Relaxed point defects in Sc3RhO6 (R-3)

Each is one defect in a periodic cell, named by the atoms that it adds and removes. Nearby atoms may have rearranged, and its site needn't be the most stable one. Unless it was free, the lattice is the bulk crystal's, which may come from another functional.

Rh in place of one O atom (O47Rh9Sc24, charge +2, atomic moments summing to 1 μB), loosely relaxed in r2SCAN:
80
Lattice="0 0 -10.3168 -8.832 5.0992 -3.4389 8.832 5.0992 -3.4389" pbc="T T T"
O 0.57 8.753 -15.883
Rh 4.381 7.661 -15.445
Sc -1.375 8.36 -15.186
O 2.609 7.836 -14.422
O 3.655 4.171 -13.057
O -1.011 8.926 -13.145
O -5.183 4.185 -13.039
O 7.233 5.272 -12.561
O -1.536 5.326 -12.492
Sc 5.117 5.562 -12.455
O 0.928 6.311 -12.489
O 0.584 3.664 -12.443
Sc -3.626 5.602 -12.433
Sc 2.245 7.979 -12.404
Sc -1.388 3.424 -11.718
Sc -6.669 4.767 -11.612
Sc 2.142 4.774 -11.634
O -5.347 6.424 -11.597
O 3.476 6.429 -11.612
Sc -0.781 7.128 -11.617
O -2.846 7.423 -11.622
O 2.655 2.738 -11.016
O -3.39 4.006 -11.001
O 5.46 3.993 -10.977
O 0.737 8.535 -10.999
Rh 7.248 5.671 -10.461
Rh -4.387 7.632 -10.291
Rh 4.449 7.623 -10.267
O -1.078 3.795 -9.736
O -7.044 4.947 -9.578
O 1.788 4.914 -9.609
O -0.72 6.706 -9.626
O 1.044 1.219 -9.126
Sc 2.342 2.871 -9.006
Sc -3.077 4.27 -8.977
O -3.816 6.184 -9.006
O 2.876 7.865 -9.039
Sc 0.804 8.153 -8.994
Sc 5.695 4.233 -8.879
O 4.947 6.221 -8.903
Sc -0.625 2.221 -8.608
Rh 0.008 5.109 -8.592
O -4.953 3.946 -8.179
Sc -5.761 5.929 -8.178
Sc 3.009 5.952 -8.169
Sc -2.241 7.298 -8.209
O -0.951 8.952 -8.17
O 3.806 3.991 -8.103
O -2.653 2.212 -7.931
O 0.721 3.399 -7.587
O -1.783 5.246 -7.586
O 1.031 6.55 -7.556
O 7.047 5.281 -7.521
Rh 0.012 10.172 -6.897
O -5.466 6.178 -6.166
O 3.356 6.201 -6.155
O -2.653 7.415 -6.204
O 2.934 2.746 -5.55
Sc -2.171 5.36 -5.566
Sc 0.894 3.086 -5.539
O -3.486 3.743 -5.506
O 5.383 3.763 -5.542
Sc 6.675 5.414 -5.497
Sc 1.381 6.809 -5.535
Rh -4.416 7.634 -5.157
Rh 0.006 0.094 -5.149
O -0.935 3.763 -4.812
Sc 3.638 4.594 -4.767
O -7.316 4.882 -4.763
O 1.547 4.862 -4.758
O -0.584 6.476 -4.776
Sc -5.228 4.589 -4.741
Sc -2.315 2.209 -4.641
O 1.055 1.527 -4.135
O -3.674 6.008 -4.14
O 5.135 6.031 -4.117
Rh 0 5.055 -3.466
O -2.679 2.374 -2.7
Sc 1.374 1.721 -2.102
O -0.585 1.459 -1.262

Rh in place of one O atom (O47Rh9Sc24, charge -2, atomic moments summing to 1 μB), loosely relaxed in r2SCAN:
80
Lattice="0 0 -10.3168 -8.832 5.0992 -3.4389 8.832 5.0992 -3.4389" pbc="T T T"
Rh 0.05 10.151 -17.154
O 0.663 8.62 -15.636
Sc -1.306 8.45 -15.105
O 2.731 7.733 -14.413
O -5.123 4.214 -13.074
O -1.055 8.747 -13.089
O 3.647 4.156 -13.038
O -1.555 5.557 -12.607
Sc 5.241 5.584 -12.485
Sc -3.652 5.688 -12.453
Sc 2.275 7.954 -12.451
O 0.634 3.76 -12.413
O 7.318 5.253 -12.393
O 0.938 6.348 -12.438
Rh 0.002 10.196 -12.075
Rh -4.316 2.546 -12.025
O -5.384 6.443 -11.662
Sc -6.625 4.698 -11.65
Sc 2.195 4.785 -11.615
O 3.49 6.418 -11.634
Sc -0.797 7.245 -11.638
O -2.89 7.493 -11.597
Sc -1.344 3.832 -11.541
O 2.652 2.73 -10.999
O 5.434 3.992 -11.044
O 0.755 8.6 -11.007
O -3.26 4.353 -10.93
Rh -4.45 7.612 -10.317
Rh 4.426 7.63 -10.314
O -7.027 4.893 -9.625
O 1.758 4.929 -9.612
O -0.741 6.728 -9.634
O -1.006 3.698 -9.528
Sc 5.738 4.257 -9.062
Sc 2.219 2.847 -8.998
O -3.862 6.217 -8.951
O 4.987 6.217 -8.978
O 2.887 7.858 -9.013
Sc 0.781 8.225 -8.96
O 0.984 1.16 -8.927
Sc -3.055 4.279 -8.95
Rh 0.009 5.136 -8.552
Sc -0.798 1.997 -8.267
O -2.885 2.31 -8.22
O 3.824 3.94 -8.234
O -4.995 3.96 -8.184
Sc -5.795 5.907 -8.21
Sc 3.023 5.919 -8.206
Sc -2.234 7.295 -8.176
O -1.007 8.979 -8.211
O 7.014 5.226 -7.678
O 0.741 3.475 -7.58
O -1.786 5.275 -7.551
O 1.041 6.648 -7.564
O -0.752 1.627 -6.215
O 3.31 5.946 -6.244
O -5.419 6.164 -6.21
O -2.631 7.467 -6.175
Sc 6.422 5.259 -5.723
O 2.838 2.705 -5.599
Sc 0.78 3.027 -5.586
O -3.452 3.737 -5.553
O 5.279 3.617 -5.486
Sc -2.178 5.411 -5.544
Sc 1.433 6.755 -5.53
Rh -4.418 7.638 -5.172
O -0.935 3.876 -4.764
Sc -5.213 4.578 -4.763
O -7.262 4.925 -4.764
O -0.577 6.463 -4.836
Sc -2.217 2.219 -4.733
Sc 3.56 4.525 -4.741
O 1.523 4.811 -4.719
O 1.054 1.444 -4.176
O 5.089 5.897 -4.155
O -3.68 6.017 -4.172
Rh 0.011 5.121 -3.463
O -2.462 2.462 -2.717
Sc 1.412 1.746 -2.152
Rh -0.929 1.584 -1.369

One O vacancy (O47Rh8Sc24), loosely relaxed in r2SCAN:
79
Lattice="0 0 -10.3168 -8.832 5.0992 -3.4389 8.832 5.0992 -3.4389" pbc="T T T"
O 0.597 8.716 -15.833
Rh -4.38 7.663 -15.478
Sc -1.308 8.521 -15.118
O 2.686 7.809 -14.457
O -5.152 4.176 -13.067
O 3.664 4.179 -13.054
O -1.038 8.741 -13.065
O 7.281 5.339 -12.512
O 0.537 3.586 -12.379
O -1.544 5.301 -12.414
Sc -3.647 5.62 -12.424
Sc 5.214 5.614 -12.427
O 0.939 6.3 -12.439
Sc 2.255 7.97 -12.444
Rh 0.002 10.188 -12.039
Sc -6.717 4.763 -11.691
Sc -1.391 3.441 -11.602
Sc 2.156 4.771 -11.636
O -5.385 6.433 -11.634
O 3.453 6.428 -11.614
Sc -0.798 7.154 -11.643
O -2.889 7.439 -11.633
O 2.683 2.739 -11.013
O -3.385 4.018 -10.997
O 5.477 4.027 -11.021
O 0.75 8.554 -11.018
Rh 4.411 7.647 -10.298
O -1.053 3.645 -9.603
O -7.057 4.92 -9.644
O 1.774 4.931 -9.62
O -0.742 6.736 -9.616
O 0.945 1.257 -9.079
Sc 2.241 2.882 -8.997
Sc -3.063 4.259 -8.966
Sc 5.783 4.258 -9.004
O -3.837 6.218 -9
O 4.997 6.221 -8.98
O 2.88 7.865 -8.98
Sc 0.796 8.171 -8.985
Rh -0.004 5.103 -8.588
O -0.963 9.02 -8.259
Sc -0.8 2.023 -8.234
O -2.896 2.338 -8.179
O -5.012 3.977 -8.18
O 3.835 3.983 -8.193
Sc -5.792 5.931 -8.227
Sc 3.042 5.936 -8.19
Sc -2.247 7.319 -8.206
O 0.737 3.471 -7.57
O -1.792 5.271 -7.568
O 7.047 5.252 -7.567
O 1.035 6.562 -7.567
Rh 4.405 2.546 -6.882
O -0.752 1.616 -6.186
O -5.41 6.2 -6.199
O 3.382 6.182 -6.171
O -2.59 7.486 -6.185
O 2.873 2.758 -5.572
Sc 0.786 3.05 -5.561
O 5.344 3.757 -5.553
O -3.462 3.756 -5.537
Sc -2.162 5.43 -5.541
Sc 6.636 5.364 -5.536
Sc 1.354 6.818 -5.533
Sc -5.208 4.59 -4.767
Sc 3.593 4.585 -4.754
O -7.31 4.937 -4.819
Sc -2.231 2.197 -4.742
O -0.957 3.86 -4.743
O 1.517 4.866 -4.728
O -0.587 6.497 -4.713
O 1.044 1.452 -4.128
O -3.667 6.023 -4.131
O 5.141 6.007 -4.135
Rh -0.014 5.059 -3.414
O -2.499 2.326 -2.662
Sc 1.477 1.707 -2.124
Rh -4.389 2.539 -1.717
Rh -0.098 0.246 -0.214

One O vacancy (O47Rh8Sc24, charge +1, atomic moments summing to 0.8 μB), loosely relaxed in r2SCAN:
79
Lattice="0 0 -10.3168 -8.832 5.0992 -3.4389 8.832 5.0992 -3.4389" pbc="T T T"
O 0.581 8.761 -15.896
Sc -1.364 8.467 -15.084
O 2.619 7.823 -14.441
O -5.163 4.175 -13.051
O -1.042 8.735 -13.068
O 3.682 4.19 -13.042
O -1.537 5.303 -12.484
O 0.936 6.289 -12.483
O 0.587 3.661 -12.446
O 7.309 5.303 -12.44
Sc -3.624 5.613 -12.43
Sc 5.212 5.604 -12.395
Sc 2.234 7.981 -12.42
Rh -4.43 2.557 -12.005
Sc -1.371 3.405 -11.671
Sc -6.665 4.765 -11.638
Sc 2.165 4.764 -11.631
O -5.361 6.43 -11.616
O 3.462 6.433 -11.617
Sc -0.783 7.132 -11.643
O -2.866 7.431 -11.628
O 2.632 2.713 -11.011
O -3.376 4.017 -11.001
O 5.462 4 -11.009
O 0.742 8.529 -11.008
Rh -4.39 7.649 -10.313
O -1.044 3.65 -9.662
O -7.04 4.936 -9.63
O 1.775 4.892 -9.594
O -0.721 6.679 -9.61
O 0.974 1.214 -9.05
Sc 2.278 2.865 -8.992
Sc -3.079 4.261 -8.977
Sc 5.797 4.25 -8.989
O -3.829 6.212 -8.998
O 5.008 6.217 -9.009
O 2.886 7.851 -8.988
Sc 0.807 8.131 -9.004
Rh -0.008 5.064 -8.569
Sc -0.787 2.075 -8.426
O -4.999 3.977 -8.189
O 3.844 3.979 -8.182
Sc -5.78 5.938 -8.213
Sc 3.053 5.929 -8.195
Sc -2.241 7.304 -8.198
O -0.942 8.961 -8.202
O -2.816 2.329 -8.096
O -1.796 5.251 -7.574
O 7.045 5.347 -7.594
O 1.041 6.514 -7.564
O 0.653 3.345 -7.512
Rh -4.419 2.552 -6.86
Rh 0.002 10.185 -6.896
O -5.471 6.195 -6.19
O 3.388 6.198 -6.175
O -2.632 7.46 -6.181
O 5.393 3.774 -5.569
Sc -2.17 5.413 -5.555
Sc 1.376 6.822 -5.553
O 2.944 2.786 -5.546
Sc 0.928 3.148 -5.489
O -3.494 3.773 -5.535
Sc 6.689 5.409 -5.545
Rh -0.026 0.079 -5.24
Rh -4.417 7.644 -5.158
O -0.949 3.772 -4.825
Sc -5.234 4.603 -4.754
O -7.317 4.883 -4.779
O -0.572 6.498 -4.776
Sc 3.676 4.616 -4.74
O 1.577 4.906 -4.721
Sc -2.348 2.246 -4.646
O 1.032 1.516 -4.186
O -3.681 6.014 -4.135
O 5.189 6.029 -4.109
Rh -0.002 5.064 -3.463
O -2.67 2.392 -2.709
Sc 1.368 1.71 -2.132
O -0.583 1.442 -1.314

One O vacancy (O47Rh8Sc24, charge +2), loosely relaxed in HSE06:
79
Lattice="0 0 -10.3168 -8.832 5.0992 -3.4389 8.832 5.0992 -3.4389" pbc="T T T"
O 0.551 8.814 -15.934
Sc -1.388 8.478 -15.054
O 2.636 7.83 -14.506
Rh -8.815 5.098 -13.743
O -5.131 4.173 -13.071
O 3.65 4.162 -13.042
O -1.052 8.761 -13.049
O 7.323 5.3 -12.451
O -1.554 5.368 -12.47
O 0.525 3.55 -12.394
Sc 5.203 5.605 -12.426
Sc -3.655 5.667 -12.448
O 0.933 6.295 -12.431
Sc 2.249 7.956 -12.447
Rh 0.004 10.191 -12.038
Sc -1.439 3.584 -11.635
Sc -6.64 4.78 -11.642
Sc 2.147 4.79 -11.612
O -5.388 6.438 -11.635
O 3.46 6.423 -11.607
Sc -0.802 7.184 -11.634
O -2.898 7.459 -11.622
O 2.702 2.757 -11.002
O -3.403 4.047 -11.021
O 5.467 4.007 -11.024
O 0.745 8.564 -11.029
Rh 4.408 7.648 -10.296
O -1.051 3.611 -9.638
O -7.063 4.896 -9.636
O 1.768 4.925 -9.605
O -0.727 6.762 -9.601
O 0.941 1.204 -9.006
Sc 2.237 2.894 -8.99
Sc -3.068 4.238 -8.973
Sc 5.759 4.27 -9.005
O -3.824 6.207 -9.028
O 4.993 6.238 -8.969
O 2.864 7.896 -8.986
Sc 0.791 8.193 -9.014
Rh -0.009 5.098 -8.603
Sc -5.768 5.908 -8.272
Sc -0.812 2.033 -8.165
O -2.895 2.315 -8.163
O -5.004 3.956 -8.198
O 3.819 3.983 -8.18
Sc 3.044 5.948 -8.199
Sc -2.25 7.279 -8.199
O -0.976 9.102 -8.236
O 0.708 3.466 -7.582
O -1.79 5.261 -7.584
O 7.044 5.256 -7.58
O 1.021 6.558 -7.583
Rh 4.394 2.538 -6.887
O -0.746 1.626 -6.152
O -5.358 6.195 -6.234
O 3.388 6.177 -6.164
O -2.593 7.468 -6.18
O 2.87 2.751 -5.581
Sc 0.789 3.046 -5.565
O 5.314 3.717 -5.563
Sc 6.496 5.29 -5.628
Sc -2.146 5.416 -5.551
Sc 1.374 6.777 -5.569
O -3.457 3.754 -5.544
Rh -4.372 7.657 -5.165
Sc -5.179 4.583 -4.765
O -7.358 5.048 -4.805
Sc -2.224 2.209 -4.727
O -0.95 3.874 -4.733
Sc 3.568 4.561 -4.735
O 1.513 4.872 -4.733
O -0.545 6.524 -4.708
O -3.659 6.03 -4.151
O 1.075 1.434 -4.148
O 5.135 5.994 -4.135
Rh -0.004 5.069 -3.419
O -2.462 2.287 -2.597
Sc 1.65 1.787 -2.23
Rh -4.392 2.537 -1.712

One O vacancy (O47Rh8Sc24, charge +1, atomic moments summing to 0.8 μB), relaxed in HSE06:
79
Lattice="0 0 -10.3168 -8.832 5.0992 -3.4389 8.832 5.0992 -3.4389" pbc="T T T"
O 0.585 8.749 -15.933
Sc -1.333 8.502 -15.095
O 2.662 7.824 -14.483
O -5.13 4.17 -13.065
O -1.039 8.755 -13.058
O 3.665 4.171 -13.042
O -1.551 5.342 -12.451
O 7.296 5.332 -12.466
O 0.526 3.557 -12.384
Sc -3.657 5.648 -12.438
Sc 5.21 5.61 -12.421
O 0.937 6.292 -12.434
Sc 2.254 7.96 -12.445
Rh -4.387 2.536 -12.025
Rh 0.005 10.188 -12.034
Sc -6.689 4.763 -11.675
Sc -1.423 3.54 -11.622
Sc 2.152 4.775 -11.622
O -5.389 6.432 -11.632
O 3.458 6.424 -11.603
Sc -0.797 7.171 -11.636
O -2.894 7.45 -11.623
O 2.697 2.746 -11.01
O -3.393 4.034 -11.011
O 5.48 4.007 -11.027
O 0.746 8.557 -11.024
Rh -0.039 0.113 -10.392
Rh 4.41 7.646 -10.294
O -1.057 3.628 -9.624
O -7.066 4.9 -9.639
O 1.77 4.917 -9.61
O -0.729 6.742 -9.608
O 0.936 1.243 -9.033
Sc 2.237 2.886 -8.99
Sc -3.067 4.248 -8.969
Sc 5.775 4.262 -9.01
O -3.831 6.212 -9.016
O 5.001 6.228 -8.977
O 2.876 7.872 -8.983
Sc 0.797 8.18 -8.992
Rh -0.006 5.095 -8.598
Sc -5.78 5.915 -8.253
O -0.977 9.047 -8.253
Sc -0.808 2.034 -8.185
O -2.898 2.332 -8.164
O -5.008 3.963 -8.183
O 3.83 3.978 -8.185
Sc 3.048 5.936 -8.192
Sc -2.246 7.294 -8.201
O 0.717 3.473 -7.57
O -1.787 5.268 -7.577
O 7.05 5.253 -7.569
O 1.035 6.543 -7.584
Rh 4.398 2.538 -6.885
O -0.743 1.621 -6.157
O -5.385 6.201 -6.215
O 3.388 6.185 -6.164
O -2.591 7.472 -6.178
O 2.873 2.752 -5.578
Sc 0.791 3.049 -5.557
O 5.325 3.734 -5.563
Sc 6.565 5.304 -5.579
Sc 1.365 6.803 -5.559
O -3.456 3.75 -5.54
Sc -2.152 5.421 -5.544
Rh -4.372 7.658 -5.164
Sc -5.193 4.577 -4.763
O -7.317 4.983 -4.818
Sc -2.224 2.201 -4.726
O -0.952 3.868 -4.731
Sc 3.579 4.573 -4.74
O 1.516 4.868 -4.724
O -0.559 6.507 -4.705
O 1.066 1.435 -4.135
O -3.668 6.024 -4.145
O 5.138 5.996 -4.134
Rh -0.006 5.062 -3.414
O -2.471 2.296 -2.613
Sc 1.581 1.729 -2.174

One O vacancy (O47Rh8Sc24), relaxed in HSE06:
79
Lattice="0 0 -10.3168 -8.832 5.0992 -3.4389 8.832 5.0992 -3.4389" pbc="T T T"
O 0.602 8.7 -15.807
Rh -4.381 7.663 -15.48
Sc -1.311 8.519 -15.114
O 2.694 7.813 -14.457
O -5.142 4.174 -13.062
O -1.043 8.751 -13.057
O 3.675 4.18 -13.047
O 7.281 5.342 -12.508
O 0.534 3.588 -12.387
O -1.544 5.308 -12.427
Sc -3.648 5.623 -12.429
Sc 5.218 5.616 -12.427
O 0.938 6.295 -12.443
Sc 2.255 7.969 -12.445
Rh 0.002 10.189 -12.038
Sc -6.717 4.761 -11.685
Sc -1.396 3.459 -11.604
Sc 2.159 4.774 -11.63
O -5.382 6.434 -11.631
O 3.456 6.431 -11.606
Sc -0.798 7.155 -11.641
O -2.892 7.441 -11.627
O 2.686 2.749 -11.02
O -3.383 4.012 -11.003
O 5.477 4.019 -11.026
O 0.74 8.556 -11.025
Rh 4.411 7.649 -10.297
O -1.058 3.657 -9.606
O -7.062 4.911 -9.636
O 1.77 4.922 -9.613
O -0.733 6.735 -9.612
O 0.944 1.259 -9.076
Sc 2.239 2.88 -8.999
Sc -3.063 4.26 -8.969
Sc 5.781 4.26 -9.008
O -3.838 6.219 -9.01
O 4.997 6.226 -8.985
O 2.882 7.864 -8.986
Sc 0.794 8.177 -8.987
Rh -0.004 5.105 -8.589
O -0.97 9.026 -8.269
Sc -0.799 2.025 -8.234
O -2.898 2.343 -8.172
O -5.01 3.975 -8.175
O 3.834 3.981 -8.187
Sc -5.789 5.929 -8.229
Sc 3.044 5.937 -8.187
Sc -2.248 7.319 -8.207
O 0.726 3.476 -7.574
O -1.786 5.281 -7.574
O 7.05 5.263 -7.575
O 1.039 6.553 -7.572
Rh 4.404 2.545 -6.884
O -0.739 1.616 -6.183
O -5.412 6.211 -6.198
O 3.38 6.189 -6.165
O -2.597 7.478 -6.182
O 2.876 2.757 -5.579
Sc 0.788 3.05 -5.564
O 5.335 3.752 -5.561
O -3.464 3.755 -5.544
Sc -2.163 5.429 -5.545
Sc 6.619 5.354 -5.547
Sc 1.357 6.811 -5.531
Sc -5.209 4.588 -4.766
O -7.309 4.945 -4.828
Sc -2.228 2.2 -4.743
O -0.954 3.863 -4.738
Sc 3.592 4.583 -4.748
O 1.515 4.862 -4.719
O -0.587 6.49 -4.709
O 1.052 1.444 -4.134
O -3.677 6.024 -4.138
O 5.133 6.007 -4.139
Rh -0.014 5.059 -3.414
O -2.504 2.318 -2.654
Sc 1.486 1.709 -2.131
Rh -4.389 2.538 -1.714
Rh -0.083 0.209 -0.191

One interstitial H atom (HO48Rh8Sc24, atomic moments summing to 1 μB), loosely relaxed in r2SCAN:
81
Lattice="0 0 -10.3168 -8.832 5.0992 -3.4389 8.832 5.0992 -3.4389" pbc="T T T"
O 0.587 8.767 -15.866
Sc -1.355 8.473 -15.049
O 2.632 7.809 -14.45
Rh -8.829 5.098 -13.737
O 3.679 4.182 -13.052
O -5.165 4.188 -13.045
O -1.023 8.683 -13.021
O -1.527 5.322 -12.462
O 0.97 6.282 -12.487
O 0.581 3.667 -12.443
O 7.323 5.32 -12.393
Sc -3.615 5.628 -12.423
Sc 5.223 5.602 -12.416
Sc 2.283 7.956 -12.409
Rh -4.422 2.555 -12.022
Rh 4.419 2.554 -12.022
Rh 0.053 10.122 -11.911
Sc -1.374 3.414 -11.678
Sc -6.662 4.767 -11.612
Sc 2.17 4.769 -11.636
O -5.362 6.432 -11.612
O 3.484 6.412 -11.609
Sc -0.746 7.11 -11.613
O -2.866 7.426 -11.592
O 2.631 2.72 -11.007
O -3.388 4.03 -11.02
O 5.475 4.003 -10.988
O 0.881 8.324 -10.927
O -1.05 3.731 -9.679
O -7.014 4.901 -9.593
O 1.791 4.939 -9.614
O -0.786 6.729 -9.578
O 0.962 1.227 -9
Sc 2.28 2.879 -8.988
Sc 5.807 4.239 -8.957
Sc -3.083 4.301 -9.003
O -3.858 6.238 -8.971
O 5.01 6.207 -9.008
O 2.932 7.858 -8.945
Sc 0.817 8.125 -8.947
Rh 0.004 5.119 -8.591
Sc -0.809 2.147 -8.403
O -2.914 2.368 -8.275
O -4.994 3.997 -8.161
O 3.856 3.979 -8.189
Sc -5.802 5.95 -8.187
Sc 3.068 5.93 -8.194
Sc -2.259 7.332 -8.183
O -0.95 8.983 -8.172
O 0.761 3.47 -7.602
O -1.788 5.267 -7.57
O 7.033 5.312 -7.554
O 1.058 6.536 -7.551
Rh -4.404 2.553 -6.874
Rh 4.42 2.554 -6.862
H -0.828 0.832 -6.429
O -0.94 1.825 -6.352
O -5.469 6.203 -6.166
O 3.389 6.186 -6.169
O -2.626 7.486 -6.159
O 2.88 2.773 -5.564
Sc 0.81 3.094 -5.571
O -3.482 3.792 -5.557
O 5.368 3.778 -5.553
Sc -2.167 5.431 -5.554
Sc 6.675 5.43 -5.535
Sc 1.378 6.812 -5.539
O -0.962 3.864 -4.767
Sc 3.629 4.594 -4.753
O -7.313 4.888 -4.752
O 1.533 4.876 -4.767
O -0.571 6.52 -4.766
Sc -2.32 2.259 -4.718
Sc -5.225 4.606 -4.746
O 1.03 1.519 -4.137
O -3.671 6.025 -4.124
O 5.166 6.021 -4.122
Rh 0.002 5.084 -3.456
O -2.646 2.395 -2.724
Sc 1.359 1.718 -2.108
O -0.59 1.453 -1.273

One interstitial H atom (HO48Rh8Sc24, charge -1), loosely relaxed in r2SCAN:
81
Lattice="0 0 -10.3168 -8.832 5.0992 -3.4389 8.832 5.0992 -3.4389" pbc="T T T"
O 0.59 8.759 -15.887
Rh 4.41 7.645 -15.47
Sc -1.35 8.479 -15.058
O 2.63 7.79 -14.455
Rh 0.003 5.11 -13.74
O -5.157 4.187 -13.051
O 3.669 4.17 -13.067
O -1.019 8.61 -13.038
O 0.99 6.293 -12.46
O 0.574 3.668 -12.434
O -1.517 5.328 -12.418
O 7.311 5.315 -12.416
Sc -3.601 5.63 -12.417
Sc 5.22 5.593 -12.437
Sc 2.284 7.956 -12.389
Rh 4.415 2.551 -12.031
Rh 0.03 10.095 -12.018
Sc -1.381 3.404 -11.669
Sc -6.664 4.754 -11.626
Sc 2.172 4.767 -11.638
O -5.357 6.42 -11.619
O 3.489 6.396 -11.605
Sc -0.717 7.116 -11.579
O -2.865 7.429 -11.581
O 2.622 2.71 -11.027
O -3.394 4.025 -11.02
O 5.478 3.996 -11.002
O 0.931 8.272 -10.866
Rh 0.001 0.003 -10.306
O -1.057 3.718 -9.665
O -6.999 4.864 -9.615
O 1.793 4.939 -9.625
O -0.808 6.723 -9.553
O 0.961 1.218 -8.995
Sc 2.286 2.865 -8.999
Sc 5.838 4.238 -8.972
Sc -3.081 4.3 -8.998
O -3.873 6.238 -8.968
O 5.007 6.195 -9.025
O 2.951 7.852 -8.91
Sc 0.824 8.12 -8.919
Rh 0.008 5.108 -8.59
Sc -0.827 2.133 -8.34
O -2.965 2.358 -8.332
O -4.997 4.006 -8.152
O 3.877 3.968 -8.216
Sc 3.075 5.912 -8.2
Sc -5.834 5.952 -8.206
Sc -2.273 7.335 -8.184
O -0.961 8.988 -8.179
O 0.844 3.494 -7.627
O -1.787 5.271 -7.566
O 7.038 5.289 -7.572
O 1.065 6.518 -7.546
Rh -4.408 2.551 -6.879
Rh 4.409 2.551 -6.867
O -1.063 2.203 -6.405
O -5.482 6.209 -6.182
O 3.388 6.169 -6.174
O -2.626 7.484 -6.161
H -0.506 0.89 -6.108
O 2.846 2.765 -5.583
Sc 0.716 3.09 -5.595
O -3.491 3.804 -5.567
O 5.355 3.775 -5.559
Sc 6.666 5.432 -5.562
Sc -2.164 5.424 -5.548
Sc 1.375 6.799 -5.533
Sc -2.304 2.255 -4.77
Sc 3.599 4.572 -4.77
O -7.309 4.897 -4.756
O 1.508 4.87 -4.767
O -0.572 6.527 -4.762
O -0.985 3.917 -4.662
Sc -5.224 4.611 -4.75
O 0.999 1.496 -4.166
O -3.671 6.03 -4.12
O 5.153 6.005 -4.14
O -2.641 2.389 -2.728
Sc 1.341 1.714 -2.143
O -0.595 1.445 -1.289
